Relaxed structures from a DFT study of Ru(cyclo[C(CH2CH2)CHCHCHCHCH])(CH2CHCHCH2) adsorbed on Ru(10-15)

They can include metastable forms and reference structures, such as a clean host or a free molecule. Learned potentials proposed many of the starting structures, and made any amorphous part.

A slab (C12H15Ru101), relaxed in rev-vdW-DF2 with the first 50 atoms held:
128
Lattice="14.2115 0 0 -6.4626 11.9131 0 0 0 25" pbc="T T F"
Ru 7.378 0.919 6
Ru 6.086 3.301 6
Ru 4.793 5.684 6
Ru 3.501 8.067 6
Ru 2.208 10.449 6
Ru 0.273 0.148 6.134
Ru -1.02 2.53 6.134
Ru -2.312 4.913 6.134
Ru -3.605 7.296 6.134
Ru -4.897 9.678 6.134
Ru 4.793 1.058 6.803
Ru 3.501 3.441 6.803
Ru 2.208 5.824 6.803
Ru 0.916 8.206 6.803
Ru -0.377 10.589 6.803
Ru 11.899 0.287 6.937
Ru 10.607 2.67 6.937
Ru 9.314 5.053 6.937
Ru 8.022 7.435 6.937
Ru 6.729 9.818 6.937
Ru 2.208 1.198 7.607
Ru 0.916 3.581 7.607
Ru -0.377 5.963 7.607
Ru -1.669 8.346 7.607
Ru -2.962 10.729 7.607
Ru 9.314 0.427 7.741
Ru 8.022 2.81 7.741
Ru 6.729 5.192 7.741
Ru 5.437 7.575 7.741
Ru 4.144 9.957 7.741
Ru -0.377 1.338 8.411
Ru -1.669 3.72 8.411
Ru -2.962 6.103 8.411
Ru -4.254 8.485 8.411
Ru -5.547 10.868 8.411
Ru 6.729 0.567 8.544
Ru 5.437 2.949 8.544
Ru 4.144 5.332 8.544
Ru 2.852 7.714 8.544
Ru 1.559 10.097 8.544
Ru 11.25 1.477 9.214
Ru 9.957 3.86 9.214
Ru 8.665 6.242 9.214
Ru 7.372 8.625 9.214
Ru 6.08 11.008 9.214
Ru 4.144 0.706 9.348
Ru 2.852 3.089 9.348
Ru 1.559 5.471 9.348
Ru 0.267 7.854 9.348
Ru -1.026 10.237 9.348
Ru 8.677 1.62 10.021
Ru 7.371 4 10.012
Ru 6.08 6.388 10.008
Ru 4.803 8.775 10.01
Ru 3.501 11.147 10.03
Ru 1.563 0.851 10.111
Ru 0.274 3.231 10.124
Ru -1.02 5.607 10.12
Ru -2.314 7.998 10.124
Ru -3.606 10.373 10.135
Ru 6.082 1.748 10.777
Ru 4.782 4.137 10.791
Ru 3.501 6.528 10.789
Ru 2.202 8.898 10.798
Ru 0.906 11.294 10.786
Ru 13.175 0.972 10.933
Ru 10.605 5.748 10.942
Ru 9.295 8.111 10.947
Ru 7.998 10.51 10.936
Ru 11.877 3.374 10.953
Ru 3.465 1.886 11.619
Ru 2.191 4.269 11.649
Ru 0.889 6.642 11.646
Ru -0.36 9.062 11.595
Ru -1.71 11.416 11.625
Ru 10.574 1.113 11.74
Ru 9.28 3.486 11.715
Ru 7.98 5.88 11.717
Ru 6.71 8.264 11.743
Ru 5.407 10.648 11.758
Ru 0.872 2.016 12.335
Ru -0.408 4.394 12.333
Ru -1.664 6.819 12.349
Ru -4.305 11.561 12.332
Ru -3.03 9.195 12.403
Ru 8.002 1.265 12.461
Ru 6.686 3.632 12.457
Ru 5.388 5.994 12.475
Ru 4.122 8.39 12.473
Ru 2.801 10.754 12.485
Ru 12.603 2.178 13.081
Ru 8.7 9.383 13.082
Ru 7.408 11.731 13.088
Ru 11.305 4.578 13.178
Ru 2.892 6.215 13.218
Ru 9.94 6.934 13.158
Ru 1.586 8.52 13.242
Ru 5.436 1.417 13.281
Ru 4.162 3.843 13.266
Ru 0.25 10.924 13.317
Ru -0.978 8.784 14.014
H 8.646 3.792 14.569
C 9.404 4.551 14.783
C 8.979 5.927 14.886
H 7.908 6.14 14.904
C 4.662 2.467 15.1
C 10.692 4.139 15.207
H -0.185 6.424 15.155
C 5.871 0.287 15.35
C 5.888 1.724 15.333
C -2.52 5.159 15.346
H 3.716 1.996 15.393
H 4.714 3.547 15.383
C -2.921 6.541 15.431
C 9.919 6.899 15.364
H -2.341 8.6 15.437
C 0.584 11.371 15.422
H 6.821 2.252 15.548
H 10.886 3.102 15.489
C -0.49 7.419 15.494
H -1.56 11.714 15.521
H 1.543 11.88 15.575
H -1.52 4.887 15.685
H 9.587 7.859 15.766
C -1.934 7.594 15.875
H 0.495 10.441 15.994
H 0.227 7.83 16.221
H -2.063 7.801 16.955

A slab (C12H15Ru101), relaxed in rev-vdW-DF2 with the first 50 atoms held:
128
Lattice="14.2115 0 0 -6.4626 11.9131 0 0 0 25" pbc="T T F"
Ru 7.378 0.919 6
Ru 6.086 3.301 6
Ru 4.793 5.684 6
Ru 3.501 8.067 6
Ru 2.208 10.449 6
Ru 0.273 0.148 6.134
Ru -1.02 2.53 6.134
Ru -2.312 4.913 6.134
Ru -3.605 7.296 6.134
Ru -4.897 9.678 6.134
Ru 4.793 1.058 6.803
Ru 3.501 3.441 6.803
Ru 2.208 5.824 6.803
Ru 0.916 8.206 6.803
Ru -0.377 10.589 6.803
Ru 11.899 0.287 6.937
Ru 10.607 2.67 6.937
Ru 9.314 5.053 6.937
Ru 8.022 7.435 6.937
Ru 6.729 9.818 6.937
Ru 2.208 1.198 7.607
Ru 0.916 3.581 7.607
Ru -0.377 5.963 7.607
Ru -1.669 8.346 7.607
Ru -2.962 10.729 7.607
Ru 9.314 0.427 7.741
Ru 8.022 2.81 7.741
Ru 6.729 5.192 7.741
Ru 5.437 7.575 7.741
Ru 4.144 9.957 7.741
Ru -0.377 1.338 8.411
Ru -1.669 3.72 8.411
Ru -2.962 6.103 8.411
Ru -4.254 8.485 8.411
Ru -5.547 10.868 8.411
Ru 6.729 0.567 8.544
Ru 5.437 2.949 8.544
Ru 4.144 5.332 8.544
Ru 2.852 7.714 8.544
Ru 1.559 10.097 8.544
Ru 11.25 1.477 9.214
Ru 9.957 3.86 9.214
Ru 8.665 6.242 9.214
Ru 7.372 8.625 9.214
Ru 6.08 11.008 9.214
Ru 4.144 0.706 9.348
Ru 2.852 3.089 9.348
Ru 1.559 5.471 9.348
Ru 0.267 7.854 9.348
Ru -1.026 10.237 9.348
Ru 8.658 1.616 10.029
Ru 7.37 4.007 10.013
Ru 6.088 6.382 10.007
Ru 4.792 8.772 10.016
Ru 3.487 11.139 10.002
Ru 1.562 0.846 10.124
Ru 0.279 3.225 10.125
Ru -1.013 5.618 10.113
Ru -2.31 7.997 10.113
Ru -3.603 10.37 10.108
Ru 6.072 1.761 10.78
Ru 4.779 4.148 10.788
Ru 3.496 6.524 10.803
Ru 2.213 8.919 10.812
Ru 0.932 11.286 10.794
Ru 13.172 0.985 10.931
Ru 11.886 3.362 10.944
Ru 10.594 5.732 10.943
Ru 9.297 8.136 10.943
Ru 8.006 10.522 10.919
Ru 3.45 1.888 11.626
Ru -0.405 9.02 11.633
Ru -1.702 11.405 11.625
Ru 10.557 1.159 11.729
Ru 9.303 3.511 11.702
Ru 2.178 4.258 11.66
Ru 8.003 5.899 11.737
Ru 0.895 6.65 11.653
Ru 6.713 8.273 11.722
Ru 5.443 10.613 11.734
Ru 0.869 2.006 12.344
Ru -0.389 4.427 12.332
Ru -1.712 6.781 12.333
Ru -2.981 9.16 12.329
Ru -4.236 11.544 12.32
Ru 7.959 1.275 12.519
Ru 5.38 6.033 12.464
Ru 4.09 8.359 12.491
Ru 6.71 3.655 12.556
Ru 2.812 10.778 12.648
Ru 12.523 2.177 13.103
Ru 11.339 4.583 13.095
Ru 10.011 6.949 13.089
Ru 8.739 9.36 13.133
Ru 7.38 11.685 13.135
Ru 4.138 3.813 13.236
Ru 2.898 6.181 13.233
Ru 1.58 8.512 13.238
Ru 0.223 10.879 13.238
Ru 5.361 1.386 13.265
Ru 4.901 11.873 13.839
C 8.359 2.045 14.55
C 7.894 3.432 14.49
H 8.659 4.213 14.539
H 9.433 1.893 14.697
C 6.552 3.778 14.814
C 2.781 11.049 14.794
C 7.439 1.023 14.941
H 6.329 4.801 15.122
H 0.63 10.761 15.142
C 5.596 2.727 15.152
H 6.765 9.484 15.16
C 7.664 10.113 15.155
H 3.556 11.77 15.245
C 6.069 1.369 15.278
C 8.925 9.444 15.272
H 3.009 10.089 15.289
C 7.429 11.529 15.3
C 1.445 11.56 15.341
C 12.532 0.088 15.644
H 0.539 0.227 15.608
H -4.414 10.025 15.585
H 4.699 3.007 15.718
H 8.904 8.42 15.662
H 5.496 0.658 15.881
H 12.52 1.096 16.082
H 5.516 11.298 16.296
H 1.425 11.5 16.452

A slab (C12H15Ru101), relaxed in rev-vdW-DF2 with the first 50 atoms held:
128
Lattice="14.2115 0 0 -6.4626 11.9131 0 0 0 25" pbc="T T F"
Ru 7.378 0.919 6
Ru 6.086 3.301 6
Ru 4.793 5.684 6
Ru 3.501 8.067 6
Ru 2.208 10.449 6
Ru 0.273 0.148 6.134
Ru -1.02 2.53 6.134
Ru -2.312 4.913 6.134
Ru -3.605 7.296 6.134
Ru -4.897 9.678 6.134
Ru 4.793 1.058 6.803
Ru 3.501 3.441 6.803
Ru 2.208 5.824 6.803
Ru 0.916 8.206 6.803
Ru -0.377 10.589 6.803
Ru 11.899 0.287 6.937
Ru 10.607 2.67 6.937
Ru 9.314 5.053 6.937
Ru 8.022 7.435 6.937
Ru 6.729 9.818 6.937
Ru 2.208 1.198 7.607
Ru 0.916 3.581 7.607
Ru -0.377 5.963 7.607
Ru -1.669 8.346 7.607
Ru -2.962 10.729 7.607
Ru 9.314 0.427 7.741
Ru 8.022 2.81 7.741
Ru 6.729 5.192 7.741
Ru 5.437 7.575 7.741
Ru 4.144 9.957 7.741
Ru -0.377 1.338 8.411
Ru -1.669 3.72 8.411
Ru -2.962 6.103 8.411
Ru -4.254 8.485 8.411
Ru -5.547 10.868 8.411
Ru 6.729 0.567 8.544
Ru 5.437 2.949 8.544
Ru 4.144 5.332 8.544
Ru 2.852 7.714 8.544
Ru 1.559 10.097 8.544
Ru 11.25 1.477 9.214
Ru 9.957 3.86 9.214
Ru 8.665 6.242 9.214
Ru 7.372 8.625 9.214
Ru 6.08 11.008 9.214
Ru 4.144 0.706 9.348
Ru 2.852 3.089 9.348
Ru 1.559 5.471 9.348
Ru 0.267 7.854 9.348
Ru -1.026 10.237 9.348
Ru 8.682 1.625 10.015
Ru 7.382 4.006 10.014
Ru 6.088 6.384 10.017
Ru 4.792 8.769 10.016
Ru 3.495 11.149 10.028
Ru 1.567 0.848 10.12
Ru 0.277 3.227 10.125
Ru -1.019 5.614 10.118
Ru -2.316 7.998 10.12
Ru -3.614 10.379 10.111
Ru 6.083 1.759 10.791
Ru 4.787 4.141 10.793
Ru 3.49 6.529 10.791
Ru 2.195 8.894 10.775
Ru 0.908 11.283 10.802
Ru 11.874 3.358 10.935
Ru 10.585 5.731 10.93
Ru 9.298 8.13 10.943
Ru 8.014 10.511 10.923
Ru 13.181 0.965 10.953
Ru 3.479 1.889 11.645
Ru 2.171 4.288 11.633
Ru 0.903 6.648 11.631
Ru -0.353 9.06 11.594
Ru -1.701 11.418 11.642
Ru 10.582 1.107 11.746
Ru 6.685 8.248 11.729
Ru 5.394 10.649 11.729
Ru 9.293 3.494 11.754
Ru 7.995 5.883 11.76
Ru 0.878 2.057 12.33
Ru -0.427 4.393 12.326
Ru -2.983 9.171 12.349
Ru -4.256 11.556 12.313
Ru -1.691 6.735 12.405
Ru 7.979 1.25 12.474
Ru 6.664 3.629 12.48
Ru 5.407 6.005 12.471
Ru 4.102 8.392 12.47
Ru 2.772 10.736 12.501
Ru 12.586 2.221 13.083
Ru 11.301 4.577 13.084
Ru 9.998 6.926 13.088
Ru 8.743 9.342 13.138
Ru 5.489 1.426 13.221
Ru 0.257 10.978 13.247
Ru 7.443 11.732 13.153
Ru 4.189 3.774 13.26
Ru 2.913 6.194 13.319
Ru 1.471 8.587 13.368
Ru -1.071 8.561 13.97
H -2.775 11.419 14.803
H 6.918 8.226 15.031
C 7.46 9.173 14.979
H 5.604 10.338 14.986
C 6.693 10.405 14.972
C 3.162 4.855 15.128
H 0.994 5.282 15.076
C -4.661 10.434 15.098
C -5.463 11.676 15.07
H 2.939 3.769 15.199
C 1.996 5.71 15.188
H 1.537 0.693 15.272
C 8.856 9.205 15.298
C 7.337 11.634 15.297
C 2.146 7.121 15.369
C 1.052 8.082 15.418
C -2.232 9.444 15.501
C -3.195 10.627 15.453
H 0.061 7.608 15.636
H 13.256 0.566 15.723
H 4.042 5.159 15.707
H 3.111 7.479 15.743
H 9.371 8.319 15.677
H -2.694 8.555 15.974
H 1.229 8.953 16.058
H -1.38 9.74 16.148
H -3.219 11.082 16.469

A slab (C12H15Ru101), relaxed in rev-vdW-DF2 with the first 50 atoms held:
128
Lattice="14.2115 0 0 -6.4626 11.9131 0 0 0 25" pbc="T T F"
Ru 7.378 0.919 6
Ru 6.086 3.301 6
Ru 4.793 5.684 6
Ru 3.501 8.067 6
Ru 2.208 10.449 6
Ru 0.273 0.148 6.134
Ru -1.02 2.53 6.134
Ru -2.312 4.913 6.134
Ru -3.605 7.296 6.134
Ru -4.897 9.678 6.134
Ru 4.793 1.058 6.803
Ru 3.501 3.441 6.803
Ru 2.208 5.824 6.803
Ru 0.916 8.206 6.803
Ru -0.377 10.589 6.803
Ru 11.899 0.287 6.937
Ru 10.607 2.67 6.937
Ru 9.314 5.053 6.937
Ru 8.022 7.435 6.937
Ru 6.729 9.818 6.937
Ru 2.208 1.198 7.607
Ru 0.916 3.581 7.607
Ru -0.377 5.963 7.607
Ru -1.669 8.346 7.607
Ru -2.962 10.729 7.607
Ru 9.314 0.427 7.741
Ru 8.022 2.81 7.741
Ru 6.729 5.192 7.741
Ru 5.437 7.575 7.741
Ru 4.144 9.957 7.741
Ru -0.377 1.338 8.411
Ru -1.669 3.72 8.411
Ru -2.962 6.103 8.411
Ru -4.254 8.485 8.411
Ru -5.547 10.868 8.411
Ru 6.729 0.567 8.544
Ru 5.437 2.949 8.544
Ru 4.144 5.332 8.544
Ru 2.852 7.714 8.544
Ru 1.559 10.097 8.544
Ru 11.25 1.477 9.214
Ru 9.957 3.86 9.214
Ru 8.665 6.242 9.214
Ru 7.372 8.625 9.214
Ru 6.08 11.008 9.214
Ru 4.144 0.706 9.348
Ru 2.852 3.089 9.348
Ru 1.559 5.471 9.348
Ru 0.267 7.854 9.348
Ru -1.026 10.237 9.348
Ru 8.673 1.613 10.021
Ru 7.38 3.984 10.016
Ru 6.079 6.384 10.019
Ru 4.792 8.765 10.011
Ru 3.506 11.148 10.013
Ru 1.558 0.851 10.11
Ru 0.275 3.237 10.114
Ru -1.014 5.619 10.122
Ru -2.311 8 10.132
Ru -3.604 10.371 10.124
Ru 6.071 1.749 10.802
Ru 4.776 4.144 10.796
Ru 3.498 6.516 10.797
Ru 2.196 8.908 10.8
Ru 0.905 11.292 10.793
Ru 11.875 3.369 10.94
Ru 10.586 5.759 10.942
Ru 9.298 8.126 10.929
Ru 13.172 0.978 10.953
Ru 8.011 10.498 10.951
Ru 3.462 1.88 11.606
Ru 2.179 4.266 11.646
Ru -1.706 11.412 11.643
Ru 10.584 1.111 11.747
Ru 9.307 3.489 11.723
Ru 8.032 5.82 11.682
Ru 0.894 6.649 11.656
Ru 6.709 8.296 11.747
Ru -0.415 9.037 11.658
Ru 5.426 10.648 11.722
Ru 0.861 2.03 12.329
Ru -0.426 4.402 12.338
Ru -1.689 6.79 12.342
Ru -4.28 11.578 12.324
Ru -3.028 9.163 12.354
Ru 7.981 1.224 12.479
Ru 6.695 3.623 12.475
Ru 5.409 6.028 12.522
Ru 4.07 8.396 12.48
Ru 2.799 10.769 12.473
Ru 12.557 2.23 13.093
Ru 11.3 4.609 13.092
Ru 9.877 6.953 13.107
Ru 7.491 11.785 13.136
Ru 2.906 6.213 13.23
Ru 1.602 8.577 13.236
Ru 8.659 9.366 13.172
Ru 0.318 10.944 13.226
Ru 5.447 1.416 13.328
Ru 4.154 3.795 13.323
Ru 7.498 7.013 13.927
H 7.513 4.205 14.266
H 3.165 0.376 14.946
H 2.042 2.59 14.949
C 7.334 5.104 14.932
C 3.791 1.27 15.011
C 3.134 2.569 15.005
H 6.08 8.976 15.006
C 7.846 10.182 15.139
C 7.161 8.891 15.184
C 7.051 11.405 15.157
H 5.972 11.28 15.308
C 5.913 2.351 15.367
C 5.26 3.669 15.397
C 5.133 1.159 15.463
C 3.837 3.717 15.473
H 8.268 5.094 15.524
H 6.97 2.315 15.641
H -5.378 10.228 15.621
H 13.938 0.332 15.723
C 6.092 4.856 15.81
H 5.432 5.739 15.835
H 5.537 0.228 15.863
H 3.319 4.587 15.883
C 7.607 7.749 15.937
H 8.622 7.772 16.349
H 6.876 7.251 16.581
H 6.421 4.682 16.854

A slab (C12H15Ru101), relaxed in rev-vdW-DF2 with the first 50 atoms held:
128
Lattice="14.2115 0 0 -6.4626 11.9131 0 0 0 25" pbc="T T F"
Ru 7.378 0.919 6
Ru 6.086 3.301 6
Ru 4.793 5.684 6
Ru 3.501 8.067 6
Ru 2.208 10.449 6
Ru 0.273 0.148 6.134
Ru -1.02 2.53 6.134
Ru -2.312 4.913 6.134
Ru -3.605 7.296 6.134
Ru -4.897 9.678 6.134
Ru 4.793 1.058 6.803
Ru 3.501 3.441 6.803
Ru 2.208 5.824 6.803
Ru 0.916 8.206 6.803
Ru -0.377 10.589 6.803
Ru 11.899 0.287 6.937
Ru 10.607 2.67 6.937
Ru 9.314 5.053 6.937
Ru 8.022 7.435 6.937
Ru 6.729 9.818 6.937
Ru 2.208 1.198 7.607
Ru 0.916 3.581 7.607
Ru -0.377 5.963 7.607
Ru -1.669 8.346 7.607
Ru -2.962 10.729 7.607
Ru 9.314 0.427 7.741
Ru 8.022 2.81 7.741
Ru 6.729 5.192 7.741
Ru 5.437 7.575 7.741
Ru 4.144 9.957 7.741
Ru -0.377 1.338 8.411
Ru -1.669 3.72 8.411
Ru -2.962 6.103 8.411
Ru -4.254 8.485 8.411
Ru -5.547 10.868 8.411
Ru 6.729 0.567 8.544
Ru 5.437 2.949 8.544
Ru 4.144 5.332 8.544
Ru 2.852 7.714 8.544
Ru 1.559 10.097 8.544
Ru 11.25 1.477 9.214
Ru 9.957 3.86 9.214
Ru 8.665 6.242 9.214
Ru 7.372 8.625 9.214
Ru 6.08 11.008 9.214
Ru 4.144 0.706 9.348
Ru 2.852 3.089 9.348
Ru 1.559 5.471 9.348
Ru 0.267 7.854 9.348
Ru -1.026 10.237 9.348
Ru 8.666 1.613 10.014
Ru 7.371 4.01 10.024
Ru 6.085 6.386 10.012
Ru 4.792 8.768 10.005
Ru 3.497 11.146 10.005
Ru 1.565 0.843 10.12
Ru 0.269 3.231 10.13
Ru -1.015 5.609 10.123
Ru -2.303 8.008 10.128
Ru -3.602 10.379 10.121
Ru 6.084 1.752 10.782
Ru 4.782 4.149 10.801
Ru 3.496 6.525 10.794
Ru 2.206 8.901 10.803
Ru 0.913 11.287 10.79
Ru 13.187 0.983 10.94
Ru 11.884 3.368 10.92
Ru 10.597 5.739 10.93
Ru 9.292 8.131 10.95
Ru 8.024 10.516 10.932
Ru 3.457 1.883 11.609
Ru 2.177 4.277 11.644
Ru 10.639 1.08 11.747
Ru 9.27 3.568 11.735
Ru 7.995 5.885 11.736
Ru 0.89 6.64 11.66
Ru 6.705 8.246 11.726
Ru -0.394 9.046 11.656
Ru 5.404 10.658 11.706
Ru -1.691 11.419 11.65
Ru 0.899 2.053 12.328
Ru -0.444 4.381 12.35
Ru -1.689 6.805 12.332
Ru -2.993 9.136 12.336
Ru -4.235 11.576 12.331
Ru 8.005 1.246 12.514
Ru 6.694 3.644 12.492
Ru 5.385 6.009 12.475
Ru 4.094 8.389 12.472
Ru 2.806 10.754 12.48
Ru 11.222 4.57 13.101
Ru 10.048 6.929 13.084
Ru 8.704 9.341 13.149
Ru 7.421 11.757 13.139
Ru 12.535 2.155 13.159
Ru 2.896 6.204 13.235
Ru 1.605 8.583 13.238
Ru 0.328 10.966 13.226
Ru 5.463 1.404 13.29
Ru 4.109 3.829 13.268
Ru 10.018 2.413 13.825
H 7.026 3.852 14.675
H 5.765 9.609 14.877
C 4.725 2.523 15.031
C 7.22 2.797 14.986
C 6.765 10.038 14.989
C -4.895 11.106 15.055
H -3.888 11.539 15.05
C 0.444 0.086 15.182
C 12.104 1.794 15.219
H 4.63 3.656 15.187
C 7.868 9.14 15.17
C 6.863 11.45 15.213
H 4.76 11.728 15.221
C 6.07 2.012 15.287
C -5.026 9.697 15.259
H 0.63 1.129 15.442
C 8.569 2.513 15.405
H 7.672 8.094 15.409
H 3.905 2.012 15.546
C 12.109 0.321 15.643
H 11.171 2.27 15.639
H -4.169 9.11 15.589
H 12.897 2.391 15.709
H 9.08 3.418 15.795
H 6.202 1.143 15.94
H 8.663 1.648 16.077
H 12.014 0.241 16.748
